Relaxed surfaces of Ti5Ge4 (Pnma)

Miller indices refer to the conventional cell with roughly a = 6.7 Å, b = 12.8 Å, c = 6.8 Å. A slab's termination, or an adsorbate's site, needn't be the most stable one. Unless it was free, the lattice is the bulk crystal's, which may come from another functional.

A (301) slab (80 Ge and 100 Ti atoms), relaxed in r2SCAN:
180
Lattice="12.7931 0 0 0 21.3336 0 0 0 24.1976" pbc="T T F"
Ge 7.127 16.911 7.33
Ge 12.063 16.911 7.33
Ge 9.595 20.61 7.334
Ge 3.198 6.727 7.435
Ge 9.595 3.45 7.649
Ge 9.595 9.015 7.555
Ti 7.809 14.488 7.623
Ti 11.38 14.488 7.623
Ti 9.595 6.034 7.828
Ge 6.865 6.353 7.799
Ge 12.325 6.353 7.799
Ge 3.198 10.295 7.808
Ti 3.198 13.172 7.846
Ti 9.595 16.785 7.795
Ti 1.57 17.779 7.82
Ti 4.827 17.779 7.82
Ti 3.198 2.516 7.919
Ge 0.522 2.668 7.902
Ge 5.875 2.668 7.902
Ti 7.699 10.9 7.853
Ti 11.49 10.9 7.853
Ge 3.198 15.781 7.917
Ti 1.16 0.132 7.979
Ti 5.237 0.132 7.979
Ge 9.595 12.533 8.024
Ge 0.492 12.932 7.969
Ge 5.904 12.932 7.969
Ti 8.063 1.297 8.125
Ti 11.126 1.297 8.125
Ge 3.198 19.725 8.163
Ti 1.596 4.964 8.358
Ti 4.8 4.964 8.358
Ti 1.397 8.316 8.506
Ti 5 8.316 8.506
Ti 7.532 19.273 8.471
Ti 11.658 19.273 8.471
Ti 8.107 7.868 9.413
Ti 11.083 7.868 9.413
Ti 7.607 4.279 9.496
Ti 11.583 4.279 9.496
Ge 9.595 14.576 9.453
Ge 3.198 0.597 9.604
Ti 1.625 11.419 9.646
Ti 4.772 11.419 9.646
Ti 1.2 15.019 9.609
Ti 5.197 15.019 9.609
Ge 9.595 18.461 9.803
Ti 9.595 10.389 9.892
Ge 6.931 21.268 9.931
Ge 12.259 21.268 9.931
Ge 9.595 2.398 9.955
Ge 3.198 3.946 10.039
Ge 6.809 9.942 10
Ge 12.381 9.942 10
Ti 3.198 17.498 9.996
Ti 9.595 21.047 10.029
Ti 3.198 6.721 10.093
Ti 7.945 16.34 10.084
Ti 11.245 16.34 10.084
Ge 0.514 17.75 10.147
Ge 5.882 17.75 10.147
Ge 0.437 6.544 10.245
Ge 5.959 6.544 10.245
Ge 3.198 9.331 10.17
Ti 7.6 12.751 10.241
Ti 11.59 12.751 10.241
Ge 9.595 5.816 10.398
Ge 3.198 13.262 10.384
Ti 1.637 19.981 10.428
Ti 4.759 19.981 10.428
Ti 1.198 2.069 10.503
Ti 5.199 2.069 10.503
Ge 9.595 8.123 11.537
Ge 3.198 15.479 11.573
Ti 7.663 19.247 11.658
Ti 11.527 19.247 11.658
Ti 8.021 1.411 11.77
Ti 11.169 1.411 11.77
Ti 1.614 4.974 11.834
Ti 4.783 4.974 11.834
Ti 1.247 8.609 11.798
Ti 5.15 8.609 11.798
Ge 6.91 14.787 11.813
Ge 12.28 14.787 11.813
Ge 9.595 12.043 11.855
Ge 6.92 3.628 12.044
Ge 12.27 3.628 12.044
Ti 9.595 14.598 12.011
Ge 9.595 17.273 12.003
Ti 9.595 3.864 12.105
Ti 3.198 11.049 12.093
Ti 3.198 0.315 12.187
Ge 0.523 11.286 12.154
Ge 5.873 11.286 12.154
Ge 3.198 18.974 12.195
Ge 3.198 2.871 12.343
Ge 0.513 0.127 12.385
Ge 5.883 0.127 12.385
Ti 7.643 6.305 12.4
Ti 11.546 6.305 12.4
Ti 8.01 9.94 12.364
Ti 11.179 9.94 12.364
Ti 1.624 13.502 12.427
Ti 4.772 13.502 12.427
Ti 1.266 17.001 12.54
Ti 5.13 17.001 12.54
Ge 9.595 20.768 12.625
Ge 3.198 6.79 12.661
Ti 7.595 12.845 13.695
Ti 11.595 12.845 13.695
Ge 9.595 1.652 13.814
Ge 3.198 9.098 13.8
Ti 8.034 16.266 13.77
Ti 11.156 16.266 13.77
Ti 1.204 2.162 13.957
Ti 5.193 2.162 13.957
Ge 9.595 5.583 14.028
Ge 6.834 8.37 13.953
Ge 12.356 8.37 13.953
Ti 9.595 8.192 14.104
Ge 6.911 18.498 14.051
Ge 12.279 18.498 14.051
Ti 1.548 19.907 14.113
Ti 4.848 19.907 14.113
Ge 0.412 4.972 14.198
Ge 5.984 4.972 14.198
Ge 9.595 10.968 14.158
Ge 3.198 12.516 14.242
Ti 3.198 15.2 14.168
Ti 9.595 18.749 14.202
Ti 3.198 4.525 14.306
Ge 0.534 14.979 14.267
Ge 5.862 14.979 14.267
Ge 3.198 17.787 14.394
Ti 8.021 3.494 14.552
Ti 11.168 3.494 14.552
Ge 9.595 14.317 14.594
Ti 7.596 21.228 14.589
Ti 11.593 21.228 14.589
Ge 3.198 0.338 14.744
Ti 1.21 10.635 14.702
Ti 5.186 10.635 14.702
Ti 1.71 7.045 14.785
Ti 4.686 7.045 14.785
Ti 7.793 6.598 15.692
Ti 11.396 6.598 15.692
Ti 1.135 16.974 15.727
Ti 5.261 16.974 15.727
Ti 7.993 9.95 15.84
Ti 11.197 9.95 15.84
Ge 9.595 16.523 16.035
Ti 1.667 13.616 16.072
Ti 4.73 13.616 16.072
Ge 6.889 1.981 16.229
Ge 12.301 1.981 16.229
Ge 3.198 2.38 16.173
Ti 7.556 14.781 16.219
Ti 11.633 14.781 16.219
Ti 1.303 4.013 16.344
Ti 5.094 4.013 16.344
Ge 6.918 12.246 16.296
Ge 12.272 12.246 16.296
Ti 9.595 12.398 16.279
Ge 9.595 20.466 16.281
Ti 9.595 1.741 16.352
Ge 9.595 4.619 16.39
Ge 0.468 8.56 16.399
Ge 5.928 8.56 16.399
Ti 3.198 8.88 16.37
Ti 7.966 18.468 16.378
Ti 11.223 18.468 16.378
Ti 3.198 19.462 16.403
Ge 3.198 11.464 16.548
Ti 1.413 0.425 16.574
Ti 4.984 0.425 16.574
Ge 3.198 5.898 16.643
Ge 9.595 8.187 16.762
Ge 3.198 15.637 16.864
Ge 0.731 19.337 16.867
Ge 5.666 19.337 16.867

A (120) slab (48 Ge and 60 Ti atoms), relaxed in r2SCAN:
108
Lattice="6.7568 0 0 0 18.456 0 0 0 28.0921" pbc="T T F"
Ge 2.538 16.237 7.087
Ge 3.014 1.642 7.656
Ti 2.433 13.644 7.68
Ti 1.332 18.318 7.682
Ge 1.1 6.453 7.918
Ti 0.061 15.836 7.888
Ge 6.215 10.118 8.243
Ti 1.274 3.54 8.25
Ge 3.232 11.285 8.305
Ti 5.39 12.737 8.405
Ge 4.407 15.187 8.451
Ti 3.407 5.799 8.631
Ti 4.459 17.991 8.705
Ti 1.924 8.795 8.78
Ge 6.513 1.487 8.908
Ge 5.939 5.139 8.884
Ti 5.748 7.71 8.89
Ti 4.498 3.028 9.04
Ge 0.745 13.986 9.546
Ti 1.098 11.391 9.834
Ti 2.246 16.064 9.796
Ge 0.204 17.534 9.945
Ti 3.357 13.387 10.217
Ti 2.203 1.172 10.314
Ge 2.413 4.144 10.368
Ge 3.682 7.776 10.371
Ti 4.548 10.372 10.436
Ge 0.169 9.044 10.725
Ti 1.199 6.442 10.811
Ti 6.741 3.418 10.888
Ti 5.532 15.514 10.907
Ge 5.74 12.702 10.966
Ti 4.578 5.393 11.186
Ti 5.591 0.748 11.299
Ge 3.623 17.64 11.272
Ge 4.152 2.814 11.566
Ge 2.594 11.577 11.922
Ti 2.259 8.988 12.162
Ti 1.142 13.642 12.17
Ge 3.138 15.167 12.222
Ge 1 1.715 12.59
Ti 0.017 10.981 12.564
Ti 1.202 17.319 12.57
Ti 5.564 7.955 12.681
Ge 6.524 5.354 12.764
Ge 3.142 6.608 12.947
Ti 2.182 4.024 13.157
Ge 4.376 10.288 13.198
Ti 3.399 1.022 13.266
Ti 4.556 13.137 13.271
Ge 6.517 15.275 13.529
Ti 5.629 2.978 13.606
Ti 4.521 16.795 13.615
Ge 5.983 0.414 13.847
Ge 0.774 9.175 14.245
Ti 1.128 6.61 14.486
Ti 2.236 11.249 14.477
Ge 0.24 12.77 14.563
Ti 3.358 8.567 14.826
Ti 2.201 14.907 14.821
Ti 4.575 5.564 14.935
Ge 2.381 17.756 14.894
Ge 3.614 2.981 15.145
Ge 0.233 4.234 15.328
Ti 1.193 1.633 15.412
Ge 5.757 7.873 15.502
Ti 5.555 10.725 15.522
Ti 6.74 17.063 15.529
Ti 4.498 0.6 15.931
Ge 3.618 12.878 15.87
Ti 5.615 14.402 15.922
Ge 4.163 16.467 16.17
Ge 2.604 6.775 16.526
Ti 1.166 8.84 16.793
Ge 3.134 10.405 16.82
Ti 2.178 4.195 16.906
Ge 1.016 15.342 17.126
Ti 0.016 6.171 17.204
Ti 1.225 12.531 17.185
Ti 5.557 3.146 17.281
Ge 6.587 0.544 17.367
Ge 3.075 1.813 17.721
Ge 4.343 5.444 17.724
Ti 2.209 17.672 17.656
Ti 4.554 8.416 17.778
Ti 3.399 14.657 17.875
Ge 6.553 10.51 18.148
Ti 4.511 11.98 18.296
Ti 5.659 16.654 18.258
Ge 6.012 14.058 18.546
Ti 2.259 6.56 19.052
Ti 1.008 1.879 19.202
Ge 0.818 4.45 19.208
Ge 0.244 8.101 19.184
Ti 4.833 0.794 19.312
Ti 2.297 10.053 19.388
Ti 3.35 3.789 19.462
Ge 2.35 12.857 19.641
Ti 1.366 15.307 19.687
Ti 5.483 6.048 19.842
Ge 3.525 16.759 19.787
Ge 0.542 17.926 19.85
Ge 5.657 3.135 20.174
Ti 6.696 12.209 20.204
Ge 3.743 7.946 20.436
Ti 5.425 9.726 20.41
Ti 4.324 14.4 20.412
Ge 4.219 11.807 21.005

A (131) slab (64 Ge and 80 Ti atoms), relaxed in r2SCAN:
144
Lattice="9.4812 0 0 4.517 19.1278 0 0 0 28.5622" pbc="T T F"
Ge 12.297 18.596 7.108
Ti 12.518 16.108 7.588
Ti 9.29 1.272 7.923
Ti 5.239 17.615 8.204
Ti 10.131 17.668 8.281
Ti 6.39 1.512 8.448
Ge 7.69 16.851 8.521
Ti 5.993 14.661 8.603
Ti 9.382 14.733 8.624
Ge 8.403 3.391 8.761
Ge 3.951 2.915 8.88
Ge 7.309 6.883 9.11
Ti 6.096 4.446 9.174
Ge 4.874 6.905 9.241
Ge 5.36 12.183 9.241
Ge 10.04 12.38 9.219
Ti 3.327 0.294 9.423
Ge 3.383 10.452 9.583
Ti 12.462 13.389 9.593
Ti 6.102 9.339 9.849
Ge 11.287 15.841 9.809
Ti 12.517 18.196 9.78
Ge 8.668 10.201 9.9
Ge 4.294 15.892 9.905
Ge 0.805 0.461 9.982
Ti 1.445 3.203 10.037
Ge 1.517 5.988 10.113
Ge 5.793 0.094 10.417
Ti 9.23 7.864 10.403
Ti 7.665 12.405 10.478
Ge 7.666 14.981 10.53
Ti 3.829 5.064 10.725
Ti 8.607 5.123 10.722
Ti 3.209 8.132 10.858
Ti 9.276 16.901 10.926
Ti 7.856 1.873 11.007
Ti 6.169 17.233 11.188
Ti 4.638 2.189 11.301
Ti 10.091 14.107 11.344
Ti 10.933 11.026 11.415
Ti 5.371 14.074 11.368
Ti 6.21 6.683 11.553
Ge 6.343 4.148 11.664
Ti 4.646 11.262 11.686
Ge 12.456 13.36 12.116
Ge 8.188 18.924 12.064
Ge 13.277 18.682 12.202
Ti 1.502 1.047 12.362
Ge 2.681 3.39 12.408
Ge 9.593 3.363 12.411
Ge 5.372 8.943 12.386
Ti 12.563 15.99 12.356
Ge 10.463 8.644 12.53
Ti 7.877 9.763 12.565
Ge 8.36 6.913 12.778
Ti 1.421 5.804 12.891
Ge 6.642 12.238 12.918
Ge 9.15 12.262 12.896
Ge 3.948 6.626 12.995
Ti 7.803 14.571 13.034
Ti 10.754 18.759 13.146
Ge 10.028 16.071 13.194
Ge 6.345 2.269 13.367
Ge 5.654 15.823 13.4
Ti 4.667 4.33 13.681
Ge 3.004 11.442 13.701
Ti 3.142 8.901 13.831
Ti 8.704 1.528 14.049
Ti 7.874 4.602 14.013
Ti 3.94 1.571 14.062
Ti 4.722 13.406 14.099
Ti 7.758 17.502 14.217
Ti 10.906 13.706 14.345
Ti 6.274 7.478 14.55
Ti 10.207 10.509 14.5
Ti 5.443 10.553 14.513
Ti 4.461 17.801 14.463
Ti 1.525 3.179 14.731
Ge 1.662 0.638 14.861
Ti 9.48 7.75 14.881
Ge 7.803 9.811 15.196
Ge 13.01 15.385 15.163
Ti 7.91 12.449 15.416
Ge 8.636 15.137 15.368
Ti 10.861 16.637 15.528
Ge 10.199 5.455 15.567
Ge 12.023 18.97 15.644
Ti 3.245 6.277 15.671
Ge 9.514 18.946 15.666
Ge 5.788 5.167 15.784
Ti 6.271 2.318 15.997
Ge 3.684 3.437 16.032
Ge 8.775 3.137 16.176
Ge 4.554 8.717 16.152
Ge 11.466 8.69 16.154
Ti 3.164 11.034 16.2
Ti 6.102 15.218 16.206
Ge 5.387 12.526 16.36
Ge 6.208 17.848 16.446
Ge 10.477 12.284 16.498
Ti 9.501 0.818 16.877
Ge 7.804 7.932 16.898
Ti 7.937 5.397 17.01
Ti 3.214 1.054 17.147
Ti 8.573 17.101 17.219
Ti 13.293 17.134 17.194
Ti 9.509 9.891 17.261
Ti 12.495 13.975 17.375
Ti 6.291 10.207 17.556
Ti 9.388 14.307 17.636
Ti 1.457 3.948 17.704
Ti 5.54 6.957 17.84
Ti 10.318 7.016 17.837
Ge 10.998 16.227 18.032
Ge 8.354 11.987 18.145
Ti 11 18.803 18.085
Ti 4.918 4.216 18.159
Ge 3.149 6.092 18.449
Ti 3.221 8.877 18.525
Ge 3.861 11.619 18.581
Ge 5.479 1.879 18.662
Ti 8.045 2.741 18.714
Ge 4.889 15.316 18.657
Ti 6.148 13.012 18.783
Ge 7.377 15.367 18.753
Ge 1.283 1.628 18.979
Ti 6.203 17.819 18.969
Ti 10.82 11.786 19.139
Ge 9.273 5.175 19.321
Ge 8.624 18.828 19.343
Ge 13.304 19.025 19.321
Ti 8.051 7.634 19.388
Ge 6.838 5.197 19.453
Ge 10.196 9.165 19.682
Ge 5.745 8.689 19.802
Ti 9.282 16.475 19.938
Ge 10.974 14.357 20.042
Ti 12.671 16.547 19.959
Ti 7.757 10.568 20.114
Ti 8.534 13.54 20.281
Ti 3.944 13.593 20.358
Ti 4.857 10.808 20.639
Ti 6.146 15.1 20.974
Ge 6.367 12.612 21.454

A (121) slab (48 Ge and 60 Ti atoms), relaxed in r2SCAN:
108
Lattice="9.4812 0 0 -0.1491 15.9228 0 0 0 26.7149" pbc="T T F"
Ge 0.784 13.9 7.472
Ge 2.983 1.502 7.678
Ti 4.521 3.417 8.075
Ge 2.528 9.102 8.152
Ge 0.072 9.268 8.241
Ge 4.028 12.694 8.315
Ti 1.546 11.634 8.412
Ti 1.56 3.76 8.514
Ge 3.579 5.649 8.48
Ti 2.851 14.907 8.486
Ge 8.601 5.24 8.68
Ti 1.283 6.769 8.673
Ti 5.367 0.827 8.849
Ti 0.773 0.785 8.903
Ti 4.401 10.401 9.219
Ge 6.171 8.488 9.283
Ge 7.777 0.122 9.412
Ti 7.963 2.791 9.726
Ti 7.812 10.59 9.686
Ti 5.99 13.743 9.729
Ti 6.107 5.74 9.771
Ti 9.328 13.981 9.753
Ti 3.8 7.744 10.067
Ti 8.503 7.725 10.084
Ge 5.446 3.06 10.287
Ti 3.169 1.635 10.363
Ti 1.401 9.448 10.579
Ge 0.957 2.757 10.716
Ge 1.797 15.239 10.82
Ge 4.313 15.289 10.796
Ge 0.535 11.839 10.899
Ti 3.039 4.627 10.973
Ti 3.05 12.693 10.982
Ge 5.628 11.579 11.147
Ti 9.308 4.999 11.193
Ge 1.531 6.986 11.167
Ti 9.419 0.59 11.71
Ge 3.546 9.924 11.722
Ge 7.635 14.566 11.658
Ti 6.295 0.974 11.89
Ti 6.094 8.858 12.036
Ge 8.622 9.686 12.028
Ge 4.785 6.361 12.068
Ge 7.356 6.398 12.051
Ti 7.796 12.097 12.337
Ge 8.342 2.802 12.423
Ti 6.176 4.095 12.508
Ge 3.964 2.581 12.616
Ti 0.609 13.847 12.672
Ti 5.374 13.815 12.679
Ti 9.353 7.56 13.104
Ge 1.544 5.469 13.187
Ti 3.085 15.899 13.235
Ti 1.455 10.847 13.332
Ti 3.062 7.897 13.383
Ti 1.432 2.846 13.479
Ge 2.973 13.276 13.528
Ti 4.646 11.185 13.611
Ti 3.908 4.898 14.043
Ti 8.624 4.93 14.036
Ge 0.703 0.241 14.099
Ti 7.822 14.65 14.207
Ge 5.805 0.02 14.292
Ti 6.202 6.648 14.378
Ge 9.214 12.384 14.647
Ge 5.376 9.059 14.687
Ti 7.904 9.887 14.679
Ge 6.642 12.347 14.664
Ti 7.852 1.848 14.825
Ti 4.729 2.232 15.005
Ge 0.971 8.821 14.993
Ge 6.364 4.179 15.057
Ge 2.986 11.759 15.548
Ti 4.691 13.746 15.522
Ge 8.37 7.166 15.568
Ti 1.467 6.051 15.733
Ti 1.478 14.118 15.741
Ge 3.982 6.906 15.816
Ge 0.204 3.455 15.919
Ge 2.72 3.506 15.895
Ge 3.709 0.065 15.999
Ti 3.116 9.297 16.136
Ti 1.497 1.187 16.352
Ge 8.552 15.685 16.428
Ti 0.717 11.001 16.648
Ti 5.496 11.02 16.631
Ti 7.891 13.005 16.944
Ti 6.184 0.031 16.989
Ti 4.67 4.763 16.962
Ti 8.008 5.002 16.986
Ti 6.186 8.155 17.029
Ge 6.37 2.7 17.303
Ge 7.827 10.257 17.432
Ti 0.116 8.344 17.496
Ti 3.893 2.038 17.812
Ti 8.78 1.995 17.866
Ti 3.234 11.976 18.042
Ge 5.397 13.505 18.035
Ti 1.666 3.838 18.229
Ge 0.938 13.096 18.235
Ti 2.957 14.985 18.201
Ti 2.971 7.111 18.303
Ge 0.489 6.051 18.4
Ge 4.445 9.477 18.474
Ge 1.989 9.643 18.563
Ti -0.004 15.328 18.64
Ge 1.683 1.32 19.037
Ge 3.733 4.845 19.243

A (102) slab (64 Ge and 80 Ti atoms), relaxed in r2SCAN:
144
Lattice="12.7931 0 0 0 14.9202 0 0 0 28.1321" pbc="T T F"
Ge 3.198 0.129 7.336
Ti 1.524 13.378 8.353
Ti 4.873 13.378 8.353
Ge 9.595 9.793 8.52
Ti 1.675 1.781 8.636
Ti 4.722 1.781 8.636
Ti 3.198 4.136 8.638
Ge 0.377 4.008 8.754
Ge 6.02 4.008 8.754
Ti 1.228 6.402 8.946
Ti 5.168 6.402 8.946
Ge 6.894 11.957 8.916
Ge 12.295 11.957 8.916
Ti 9.595 12.352 8.891
Ge 9.595 0.181 9.087
Ge 3.198 8.28 9.406
Ti 1.262 10.054 9.477
Ti 5.135 10.054 9.477
Ge 9.595 4.112 9.577
Ge 3.198 11.919 9.666
Ge 7.006 7.917 9.911
Ge 12.184 7.917 9.911
Ge 0.499 0.077 10.029
Ge 5.898 0.077 10.029
Ti 7.788 2.13 10.006
Ti 11.402 2.13 10.006
Ti 3.198 14.589 10.134
Ti 9.595 7.814 10.27
Ge 3.198 5.956 10.504
Ti 7.954 10.289 10.475
Ti 11.235 10.289 10.475
Ge 3.198 2.243 10.587
Ti 7.42 5.423 10.694
Ti 11.77 5.423 10.694
Ti 7.932 13.728 10.779
Ti 11.257 13.728 10.779
Ti 1.576 4.184 11.16
Ti 4.82 4.184 11.16
Ge 9.595 0.785 11.525
Ti 1.309 12.644 11.507
Ti 5.088 12.644 11.507
Ti 1.549 7.622 11.566
Ti 4.848 7.622 11.566
Ti 3.198 10.049 11.57
Ge 9.595 11.974 11.604
Ge 0.514 10.076 11.925
Ge 5.883 10.076 11.925
Ti 9.595 3.364 12.072
Ge 9.595 5.984 12.123
Ge 6.905 3.213 12.237
Ge 12.284 3.213 12.237
Ti 1.264 1.144 12.284
Ti 5.132 1.144 12.284
Ge 9.595 9.5 12.384
Ge 3.198 14.351 12.666
Ti 7.588 7.871 12.888
Ti 11.601 7.871 12.888
Ge 3.198 3.021 12.985
Ge 0.538 5.808 13.005
Ge 5.859 5.808 13.005
Ge 6.899 13.844 13.148
Ge 12.291 13.844 13.148
Ti 3.198 5.581 13.162
Ge 3.198 11.925 13.376
Ti 9.595 13.824 13.427
Ti 8 1.328 13.502
Ti 11.189 1.328 13.502
Ge 3.198 8.111 13.531
Ti 7.64 11.299 13.523
Ti 11.55 11.299 13.523
Ti 8.026 4.864 13.971
Ti 11.164 4.864 13.971
Ti 1.629 10.056 14.161
Ti 4.768 10.056 14.161
Ti 1.243 3.622 14.609
Ti 5.153 3.622 14.609
Ge 9.595 6.809 14.601
Ti 1.604 13.592 14.63
Ti 4.793 13.592 14.63
Ti 3.198 1.096 14.705
Ge 9.595 2.996 14.756
Ge 0.502 1.077 14.984
Ge 5.894 1.077 14.984
Ti 9.595 9.339 14.97
Ge 6.934 9.113 15.127
Ge 12.255 9.113 15.127
Ge 9.595 11.899 15.147
Ti 1.192 7.05 15.244
Ti 5.205 7.05 15.244
Ge 9.595 0.569 15.466
Ge 3.198 5.421 15.748
Ti 7.661 13.777 15.848
Ti 11.529 13.777 15.848
Ge 0.509 11.708 15.895
Ge 5.888 11.708 15.895
Ge 3.198 8.936 16.009
Ti 3.198 11.556 16.06
Ge 6.91 4.845 16.207
Ge 12.279 4.845 16.207
Ge 3.198 2.946 16.528
Ti 7.705 2.276 16.625
Ti 11.484 2.276 16.625
Ti 9.595 4.871 16.562
Ti 7.945 7.298 16.566
Ti 11.244 7.298 16.566
Ge 3.198 14.135 16.607
Ti 7.973 10.736 16.972
Ti 11.217 10.736 16.972
Ti 1.536 1.192 17.353
Ti 4.861 1.192 17.353
Ti 1.023 9.497 17.438
Ti 5.374 9.497 17.438
Ge 9.595 12.678 17.545
Ge 9.595 8.965 17.628
Ti 1.558 4.632 17.657
Ti 4.839 4.632 17.657
Ti 3.198 7.106 17.862
Ti 9.595 0.331 17.998
Ti 1.391 12.791 18.126
Ti 5.005 12.791 18.126
Ge 6.895 14.844 18.103
Ge 12.294 14.844 18.103
Ge 0.609 7.003 18.221
Ge 5.787 7.003 18.221
Ge 9.595 3.001 18.466
Ge 3.198 10.808 18.555
Ti 7.658 4.867 18.655
Ti 11.532 4.867 18.655
Ge 9.595 6.64 18.726
Ge 3.198 14.739 19.045
Ti 3.198 2.568 19.241
Ge 0.498 2.964 19.216
Ge 5.899 2.964 19.216
Ti 7.625 8.519 19.186
Ti 11.565 8.519 19.186
Ge 6.773 10.912 19.378
Ge 12.416 10.912 19.378
Ti 9.595 10.784 19.494
Ti 8.071 13.139 19.496
Ti 11.118 13.139 19.496
Ge 3.198 5.127 19.612
Ti 7.92 1.542 19.779
Ti 11.269 1.542 19.779
Ge 9.595 14.791 20.796

A (112) slab (64 Ge and 80 Ti atoms), relaxed in r2SCAN with the first 55 atoms held:
144
Lattice="14.4188 0 0 -6.1364 13.5999 0 0 0 27.054" pbc="T T F"
Ti 6.24 0.833 11.376
Ti 8.319 3.167 11.502
Ti 2.302 5.52 11.487
Ti 6.645 7.879 11.517
Ti -2.045 10.112 11.585
Ti 13.396 1.723 11.792
Ti 4.706 3.956 11.86
Ti 9.049 6.315 11.89
Ti 3.031 8.669 11.875
Ti 5.111 11.002 12
Ge 1.389 0.436 12.155
Ti 9.47 9.154 12.247
Ge -2.924 7.408 12.254
Ti 11.862 4.765 12.417
Ge 4.632 6.582 12.357
Ge 0.327 9.335 12.468
Ti 1.497 11.711 12.5
Ti 7.936 12.277 12.73
Ge -1.207 12.56 12.774
Ge 8.253 0.766 12.92
Ti 3.836 1.303 12.914
Ge 5.591 13.38 12.935
Ge 7.125 9.889 13.095
Ge 1.157 7.068 13.214
Ti 10.583 2.054 13.395
Ge 6.166 2.591 13.389
Ge 2.691 3.577 13.374
Ge 9.489 4.397 13.535
Ti 0.346 4.68 13.578
Ti 6.785 5.246 13.809
Ge 7.955 7.622 13.84
Ti -3.58 12.192 13.892
Ge 3.65 10.375 13.952
Ti -1.188 7.803 14.062
Ge -3.213 9.549 14.055
Ge 13.029 2.921 14.153
Ti 3.171 5.955 14.308
Ti 5.251 8.288 14.434
Ti -0.766 10.642 14.419
Ti 3.577 13 14.449
Ti 1.023 1.634 14.517
Ti 10.328 6.844 14.724
Ti 6.099 0.19 14.807
Ti 1.637 9.078 14.792
Ti 5.98 11.436 14.822
Ti 8.179 2.524 14.932
Ge -1.679 5.558 15.087
Ti 12.538 0.675 15.178
Ge 8.427 12.53 15.186
Ti 8.794 9.887 15.349
Ge 1.564 11.704 15.289
Ge 3.395 0.856 15.4
Ti 4.565 3.232 15.432
Ti 11.004 3.798 15.662
Ge 1.861 4.081 15.706
Ge 1.015 10.546 7.298
Ge 2.735 6.851 7.572
Ti 0.46 8.077 7.749
Ge 9.924 0.235 8.023
Ge -3.367 12.706 8.046
Ge -1.225 6.241 8.335
Ti -1.29 11.19 8.333
Ti 2.992 9.316 8.425
Ti 5.327 0.34 8.543
Ti 2.519 1.636 8.455
Ti 9.746 2.797 8.633
Ti 12.096 1.202 8.926
Ge 0.046 2.33 8.942
Ti 1.07 5.043 8.886
Ti 1.726 12.413 8.868
Ti 4.882 11.754 8.968
Ti 8.193 5.792 9.127
Ge -1.713 8.859 9.179
Ti -3.958 10.245 9.208
Ge 7.722 1.427 9.322
Ti 6.151 3.478 9.318
Ge 3.494 4.145 9.317
Ti 12.493 4.057 9.338
Ti 4.434 6.567 9.721
Ti -5.459 13.407 9.696
Ti 11.054 7.034 9.789
Ge 8.756 8.241 9.822
Ge 5.257 9.206 9.753
Ge 1.847 7.435 9.862
Ti 0.707 9.752 9.988
Ge 10.172 4.718 10.221
Ge 4.267 1.939 10.307
Ti 7.572 10.506 10.426
Ge -0.328 12.089 10.429
Ge 3.007 10.994 10.516
Ge 6.517 12.882 10.532
Ti -2.717 13.176 10.616
Ti 9.841 0.091 10.91
Ge 11.033 2.455 10.905
Ti 1.864 2.657 11.037
Ge 6.709 5.303 11.027
Ti -0.515 7.059 11.009
Ge -0.165 4.39 11.141
Ge -4.475 11.448 11.32
Ti 0.756 6.461 15.819
Ge 8.61 4.868 15.935
Ge 5.217 5.883 15.873
Ge 10.167 1.429 15.975
Ge -1.92 12.165 16.162
Ge -0.452 8.741 16.274
Ti 7.518 7.191 16.353
Ge 3.117 7.719 16.423
Ge 6.397 9.547 16.491
Ti -2.831 9.827 16.554
Ti -0.543 3.68 16.738
Ti 3.709 10.415 16.725
Ge 6.685 1.943 16.831
Ge 4.88 12.755 16.803
Ti -4.242 12.986 16.985
Ge 10.004 7.952 17.09
Ti 0.106 11.075 17.272
Ti 2.185 13.442 17.27
Ge -0.115 1.081 17.365
Ti 2.292 2.199 17.393
Ti -1.844 6.704 17.405
Ti 3.154 5.235 17.528
Ti 7.249 11.945 17.491
Ti 6.492 4.541 17.598
Ti 4.721 0.542 17.726
Ti 9.105 2.948 17.814
Ti 5.255 7.631 17.925
Ti 11.747 1.492 18.012
Ti 9.546 5.726 18.136
Ti 1.207 8.194 18.147
Ge 11.605 4.136 18.207
Ge -4.835 10.885 18.23
Ge 0.575 5.64 18.32
Ge 4.508 3.07 18.429
Ti 7.972 8.929 18.52
Ge -1.255 9.119 18.636
Ti -2.283 11.521 18.742
Ge 5.676 10.11 18.892
Ge 2.08 10.974 18.877
Ge 7.221 6.55 19.122
Ti 4.22 12.225 19.222
Ge 0.277 12.858 19.184
Ge 9.541 1.023 19.425
Ti 6.961 1.942 19.399
Ge 7.998 4.259 19.766
